Relaxed surfaces of AlSi7Mg8As16 (P-4)

Miller indices refer to the conventional cell with roughly a = 8.4 Å, c = 10.7 Å. A slab's termination, or an adsorbate's site, needn't be the most stable one. Unless it was free, the lattice is the bulk crystal's, which may come from another functional.

A (100) slab (2 Al, 32 As, 16 Mg and 14 Si atoms), relaxed in r2SCAN with the first 29 atoms held:
64
Lattice="8.3883 0 0 0 10.721 0 0 0 29.3083" pbc="T T F"
Al 0 0 11.504
Si 4.194 5.338 11.504
Mg 0 5.36 11.504
Mg 4.194 10.703 11.504
As 2.246 4.007 11.67
As 6.387 9.345 11.679
As 0.175 1.376 13.505
As 4.329 6.66 13.456
Si 2.09 2.694 13.64
Mg 6.313 2.678 13.605
Mg 2.102 8.043 13.579
Si 6.252 8.027 13.594
As 8.222 6.714 13.749
As 4.045 1.354 13.76
As 6.132 9.367 15.548
As 1.952 4.061 15.563
Mg 0 0.018 15.698
Si 4.194 0 15.698
Si 0 5.383 15.698
Mg 4.194 5.36 15.698
As 6.436 4.061 15.833
As 2.256 9.367 15.847
As 4.344 1.354 17.635
As 0.166 6.714 17.646
Mg 2.075 2.678 17.79
Si 6.298 2.694 17.756
Si 2.136 8.027 17.801
Mg 6.287 8.043 17.817
As 8.213 1.376 17.89
As 1.928 3.9 6.83
As 6.157 9.221 6.959
As 6.545 3.884 7.289
As 2.391 9.181 7.375
Mg 4.163 5.037 7.559
Mg 0.01 10.395 7.675
Si 0.201 4.958 7.753
Si 4.413 10.3 7.826
As 4.302 1.428 9.212
As 0.13 6.751 9.216
Si 6.308 2.715 9.327
Mg 2.022 2.797 9.29
Si 2.152 8.005 9.41
Mg 6.224 8.087 9.385
As 8.235 1.417 9.54
As 4.06 6.636 9.562
As 6.142 4.003 11.323
As 2.001 9.338 11.315
As 4.06 6.666 17.942
As 6.145 4.03 19.676
As 1.993 9.334 19.715
Al 0.002 -0.001 19.935
Si 4.205 5.35 19.898
Mg 4.131 0.036 19.964
As 2.205 4.085 20.048
Mg 8.327 5.44 19.959
As 6.34 9.386 20.113
Si 2.278 2.301 21.526
Si 6.455 7.573 21.498
Mg 2.14 7.618 21.622
Mg 6.22 2.428 21.703
As 0.244 1.33 22.002
As 4.483 6.379 21.995
As 4.018 1.195 22.38
As 8.235 6.549 22.38

A (100) slab (2 Al, 32 As, 16 Mg and 14 Si atoms), relaxed in r2SCAN with the first 30 atoms held:
64
Lattice="8.3883 0 0 0 10.721 0 0 0 29.3196" pbc="T T F"
As 1.952 4.061 11.394
As 6.132 9.367 11.38
Mg 0 0.018 11.529
Si 4.194 0 11.529
Si 0 5.383 11.529
Mg 4.194 5.36 11.529
As 6.436 4.061 11.664
As 2.256 9.367 11.679
As 4.344 1.354 13.467
As 0.166 6.714 13.477
Mg 2.075 2.678 13.622
Si 6.298 2.694 13.587
Si 2.136 8.027 13.633
Mg 6.287 8.043 13.648
As 8.213 1.376 13.722
As 4.059 6.66 13.771
As 2.002 9.345 15.548
As 6.142 4.007 15.557
Al 0 0 15.723
Si 4.194 5.338 15.723
Mg 0 5.36 15.723
Mg 4.194 10.703 15.723
As 2.246 4.007 15.89
As 6.387 9.345 15.898
As 0.175 1.376 17.725
As 4.329 6.66 17.675
Mg 6.313 2.678 17.825
Mg 2.102 8.043 17.798
Si 6.252 8.027 17.814
Si 2.09 2.694 17.86
As 6.142 3.87 6.903
As 2.035 9.193 6.909
As 2.371 3.827 7.402
As 6.441 9.202 7.399
Mg 4.143 10.408 7.621
Mg 8.369 5.009 7.685
Si 4.413 4.919 7.828
Al 0.184 10.304 7.764
As 0.093 1.447 9.298
Mg 6.237 2.773 9.348
As 4.312 6.707 9.28
Mg 2.089 8.131 9.303
Si 2.07 2.697 9.45
Si 6.275 8.035 9.406
As 4.031 1.37 9.624
As 8.254 6.739 9.608
As 4.044 1.353 17.979
As 8.218 6.699 17.986
As 6.13 9.393 19.723
As 1.965 4.067 19.762
Si 4.191 0.008 19.924
Si 0.005 5.374 19.948
Mg 8.311 0.108 19.995
Mg 4.143 5.459 20.024
As 6.398 4.081 20.127
As 2.192 9.441 20.091
Si 6.491 2.251 21.544
Si 2.303 7.631 21.532
Mg 2.067 2.343 21.68
Mg 6.287 7.739 21.695
As 4.452 1.143 21.975
As 0.27 6.523 21.99
As 8.227 1.188 22.445
As 4.05 6.595 22.445

A (112) slab (3 Al, 48 As, 24 Mg and 21 Si atoms), relaxed in r2SCAN with the first 32 atoms held:
96
Lattice="11.8629 0 0 0 15.9896 0 0 0 24.5848" pbc="T T F"
As 4.461 6.74 11.137
As 10.373 6.758 11.194
Mg 2.966 0.6 11.31
Mg 8.897 0.575 11.283
As 10.598 2.6 11.302
Mg 2.978 4.57 11.308
Mg 8.885 4.598 11.282
Si 2.966 8.567 11.28
Si 8.897 8.597 11.313
As 4.25 10.549 11.271
As 10.157 10.599 11.298
Si 2.989 12.547 11.308
Si 8.874 12.595 11.265
As 4.64 2.569 11.361
As 4.456 14.407 11.433
As 10.324 14.412 11.398
As 1.539 12.496 13.13
As 7.407 12.531 13.129
As 7.196 0.39 13.3
As 1.292 0.452 13.274
Si 0.032 2.411 13.279
Si 5.899 2.376 13.31
Mg 0 6.382 13.285
Mg 5.931 6.382 13.285
As 1.681 8.359 13.25
As 7.637 8.38 13.303
Mg 0.019 10.39 13.278
Mg 5.913 10.371 13.295
Al 0 14.377 13.285
Si 5.931 14.377 13.285
As 7.402 4.209 13.424
As 1.49 4.263 13.448
As 10.535 11.214 6.939
As 4.596 11.315 6.884
As 10.256 14.924 7.041
As 10.867 6.97 7.129
As 4.28 14.994 7.101
As 4.537 2.669 7.188
As 10.544 2.67 7.361
As 4.558 7.051 7.464
Mg 3.258 4.827 7.714
Mg 9.341 4.987 7.734
Mg 9.395 8.995 7.751
Mg 3.294 9.288 7.769
Si 9.37 12.906 7.792
Si 3.426 12.967 7.807
Si 9.258 0.821 7.936
Si 3.265 0.931 7.89
As 7.372 0.889 9.145
As 1.403 0.898 9.202
As 7.241 4.871 9.218
Si 11.755 6.779 9.236
Mg 5.873 10.809 9.191
Mg 11.814 10.83 9.241
Mg 5.913 14.746 9.24
Si 11.859 2.816 9.315
Al 5.896 2.855 9.27
As 1.244 4.806 9.337
Si 5.967 6.831 9.289
As 1.702 12.808 9.349
As 7.604 12.769 9.292
Mg 11.78 14.728 9.252
As 7.41 8.698 9.447
As 1.411 8.613 9.466
As 10.343 2.334 15.105
As 4.418 2.34 15.187
Si 2.981 8.168 15.237
Mg 2.934 0.153 15.327
Si 2.913 4.176 15.345
Si 8.823 4.162 15.342
As 10.168 6.129 15.25
As 4.237 6.165 15.309
Si 8.889 8.097 15.321
Mg 2.95 12.146 15.294
As 4.666 14.139 15.251
As 10.51 14.135 15.308
Mg 8.839 0.166 15.406
As 4.393 10.027 15.37
As 10.269 10.056 15.371
Mg 8.785 12.231 15.407
Si 0.312 10.088 16.611
Mg 0.422 1.838 16.806
Mg 0.35 6.021 16.831
Mg 6.376 5.995 16.836
Al 6.306 10.064 16.767
Si 0.399 14.009 16.758
Si 6.401 14.054 16.817
Mg 6.338 2.046 16.902
As 1.62 8.27 17.181
As 7.696 8.18 17.314
As 1.803 3.965 17.355
As 7.908 4.006 17.45
As 1.322 11.979 17.443
As 7.305 12.111 17.597
As 1.62 15.667 17.61
As 7.472 15.823 17.666

A (101) slab (2 Al, 32 As, 16 Mg and 14 Si atoms), relaxed in r2SCAN with the first 32 atoms held:
64
Lattice="8.3883 0 0 0 13.6126 0 0 0 25.2546" pbc="T T F"
As 6.142 6.533 10.484
As 0.166 9.946 10.514
As 6.132 13.329 10.497
As 0.175 3.125 10.57
As 2.246 6.328 10.746
As 4.059 9.723 10.713
As 2.256 13.145 10.733
As 4.045 2.95 10.757
Si 4.194 0.69 11.449
Mg 0 7.496 11.449
Si 4.194 7.479 11.435
Si 2.136 10.885 11.446
Mg 0 0.704 11.46
Si 2.09 4.08 11.488
Mg 6.313 4.089 11.451
Mg 6.287 10.887 11.468
As 4.344 0.562 13.809
As 1.952 3.972 13.845
As 4.329 7.317 13.787
As 2.002 10.742 13.766
As 8.213 0.423 14.024
As 6.387 10.526 14.042
As 6.436 3.805 14.058
As 8.222 7.178 14.052
Mg 2.075 1.51 14.748
Si 6.298 1.543 14.73
Mg 2.102 8.33 14.736
Si 6.252 8.309 14.739
Mg 4.194 11.704 14.741
Si 0 4.93 14.766
Mg 4.194 4.912 14.752
Al 0 11.718 14.752
As 6.826 5.635 6.735
As 6.899 12.368 6.888
As 5.199 1.918 6.978
As 5.301 8.868 7.113
Al 6.998 3.373 7.517
Si 7.049 10.202 7.627
Mg 0.572 6.642 7.829
Mg 0.621 13.602 7.894
As 0.765 2.555 8.241
Si 5.424 6.749 8.238
As 0.7 9.25 8.214
Mg 3.366 3.25 8.261
As 3.098 5.932 8.35
Mg 3.303 10.105 8.27
Si 5.356 13.574 8.26
As 3.065 12.723 8.357
As 6.063 1.428 17.072
As 0.224 4.853 17.127
As 6.069 8.228 17.098
As 0.203 11.504 17.237
As 3.953 4.502 17.314
As 2.353 7.836 17.282
As 2.327 1.219 17.399
As 4.073 11.267 17.44
Mg 0.023 2.345 17.48
Mg 6.195 5.686 17.524
Si 2.227 12.569 17.462
Mg 6.281 12.578 17.549
Mg 0.116 8.955 17.585
Si 4.269 2.382 18.384
Si 2.141 5.692 18.405
Si 4.135 9.001 18.354

A (103) slab (4 Al, 64 As, 32 Mg and 28 Si atoms), relaxed in r2SCAN with the first 52 atoms held:
128
Lattice="8.3883 0 0 0 27.3536 0 0 0 26.3295" pbc="T T F"
As 2.002 3.824 10.778
As 0.166 24.334 10.834
As 6.387 3.502 10.915
As 0.175 10.617 10.875
As 1.952 17.494 10.864
As 4.059 24.043 10.899
As 4.045 10.374 10.954
As 6.436 17.245 10.97
Al 0 4.202 12.112
Mg 4.194 4.195 12.096
Si 2.09 11.01 12.14
Mg 6.313 11.035 12.112
Si 0 17.888 12.133
Mg 4.194 17.879 12.112
Si 2.136 24.706 12.103
Mg 6.287 24.698 12.123
As 6.142 13.643 12.446
As 4.329 20.451 12.429
As 4.344 6.808 12.473
As 6.132 27.304 12.452
As 8.213 6.583 12.594
As 2.246 13.337 12.576
As 8.222 20.202 12.594
As 2.256 27.029 12.569
Si 4.194 14.011 13.735
Mg 2.102 20.88 13.749
Si 6.252 20.859 13.741
Si 4.194 0.343 13.756
Mg 0 0.35 13.773
Mg 2.075 7.185 13.753
Si 6.298 7.223 13.753
Mg 0 14.02 13.756
As 0.166 16.617 14.121
As 2.002 23.46 14.066
As 4.045 2.657 14.242
As 0.175 2.9 14.163
As 1.952 9.777 14.152
As 4.059 16.325 14.187
As 6.387 23.138 14.203
As 6.436 9.528 14.257
Si 2.09 3.292 15.428
Mg 6.313 3.318 15.4
Si 0 10.17 15.421
Mg 4.194 10.162 15.4
Si 2.136 16.989 15.39
Mg 6.287 16.98 15.411
Al 0 23.838 15.4
Mg 4.194 23.831 15.384
As 6.142 5.925 15.734
As 4.329 12.734 15.717
As 6.132 19.587 15.74
As 4.344 26.445 15.761
As 6.589 11.44 7.234
As 1.974 11.721 7.153
As 0.215 4.878 7.263
As 0.199 18.712 7.305
As 1.886 25.431 7.273
As 3.96 4.516 7.367
As 6.603 25.058 7.406
As 3.92 18.283 7.486
Mg 7.805 2.467 7.666
Mg 7.77 16.334 7.697
Mg 2.717 23.047 7.722
Si 5.047 2.6 7.81
Si 5.048 16.38 7.821
Si 5.476 23.168 7.829
Si 6.002 9.609 8.165
Mg 4.147 12.148 8.492
Mg 6.36 5.019 8.637
Mg 4.178 25.658 8.635
Si 2 4.901 8.711
Mg 2.165 9.747 8.662
Mg 6.335 18.895 8.714
Al 0.252 12.014 8.788
Si 1.948 18.689 8.797
Si 0.148 25.516 8.779
As 4.316 0.873 9.2
As 8.235 0.496 9.29
As 2.252 7.277 9.269
As 6.068 7.685 9.291
As 8.202 14.339 9.259
As 4.34 14.666 9.256
As 2.247 21.03 9.282
As 6.161 21.481 9.281
Si 6.284 1.183 10.482
Mg 2.05 1.259 10.481
Mg 0.079 8.029 10.544
Mg 2.027 14.931 10.483
Si 6.319 14.931 10.515
Si 4.157 21.706 10.505
Mg 0.078 21.764 10.515
Si 4.064 8.032 10.555
As 2.288 5.615 15.94
As 2.254 19.312 15.939
As 8.195 12.473 15.965
As 8.196 26.218 15.971
Mg 2.1 13.228 17.047
Si 4.299 6.165 17.098
Mg 0.012 6.296 17.063
Si 6.158 13.074 17.087
Si 4.276 19.852 17.095
Si 6.207 26.722 17.1
Mg 2.071 26.837 17.103
Mg 8.365 19.995 17.179
As 1.779 2.141 17.545
As 0.336 8.937 17.466
As 1.862 15.813 17.453
As 6.176 1.693 17.621
As 4.278 8.493 17.558
As 6.253 15.354 17.551
As 4.3 22.189 17.551
As 0.379 22.594 17.565
Si 8.003 2.92 18.137
Si 2.474 9.749 18.102
Al 8.095 16.656 18.245
Si 2.479 23.395 18.156
Mg 6.401 9.809 18.344
Mg 4.154 16.569 18.347
Mg 4.077 2.997 18.447
Mg 6.453 23.472 18.357
As 7.5 4.92 19.138
As 2.992 11.738 19.083
As 3.017 25.4 19.135
As 5.027 5.25 19.199
As 5.464 12.035 19.154
As 4.945 18.861 19.162
As 5.495 25.714 19.163
As 7.422 18.716 19.254
